Relaxed crystal structures

CuWO4 (P-1), relaxed in PBE:
{"group": "P-1", "cell": {"a": 4.898, "b": 4.927, "c": 6.12, "alpha": 86.43, "beta": 78.35, "gamma": 84.9}, "sites": [["Cu", "2i", 0.01, 0.2536, 0.3476], ["W", "2i", 0.4767, 0.2583, 0.834], ["O", "2i", 0.231, 0.9019, 0.379], ["O", "2i", 0.2576, 0.4382, 0.6643], ["O", "2i", 0.2882, 0.9586, 0.9233], ["O", "2i", 0.2917, 0.4311, 0.125]]}

Mn2WO6 (P-31c), relaxed in PBE:
{"group": "P-31c", "cell": {"a": 4.949, "c": 9.173}, "sites": [["Mn", "2b", 0, 0, 0], ["Mn", "2c", "1/3", "2/3", 0.25], ["W", "2d", "2/3", "1/3", 0.25], ["O", "12i", 0.3499, 0.9969, 0.1344]]}

NiMnWO6 (P-31c), relaxed in PBE:
{"group": "P-31c", "cell": {"a": 4.931, "c": 8.889}, "sites": [["Ni", "2b", 0, 0, 0], ["Mn", "2c", "1/3", "2/3", 0.25], ["W", "2d", "2/3", "1/3", 0.25], ["O", "12i", 0.3472, 0.9968, 0.1319]]}

Mn3W2O12 (P-3), relaxed in PBE:
{"group": "P-3", "cell": {"a": 4.991, "c": 9.759}, "sites": [["Mn", "1a", 0, 0, 0], ["Mn", "2d", "1/3", "2/3", 0.2045], ["W", "2d", "2/3", "1/3", 0.2367], ["O", "6g", 0.3245, 0.9972, 0.1083], ["O", "6g", 0.614, -0.0127, 0.321]]}

CrWO4 (P-1), relaxed in PBE:
{"group": "P-1", "cell": {"a": 4.639, "b": 5.534, "c": 4.954, "alpha": 91.63, "beta": 92.11, "gamma": 88.14}, "sites": [["Cr", "2i", 0.497, 0.6313, 0.2582], ["W", "2i", 0.0155, 0.1376, 0.2239], ["O", "2i", 0.2551, 0.1338, 0.9091], ["O", "2i", 0.2177, 0.8778, 0.4163], ["O", "2i", 0.2722, 0.3742, 0.404], ["O", "2i", 0.7404, 0.3701, 0.0935]]}

VWO5 (P4/nmm), relaxed in PBE:
{"group": "P4/nmm", "origin": 2, "cell": {"a": 6.684, "c": 4.815}, "sites": [["V", "2c", 0.25, 0.25, 0.3238], ["W", "2a", 0.75, 0.25, 0], ["O", "2c", 0.25, 0.25, 0.6551], ["O", "8i", 0.25, 0.5327, 0.2166]]}
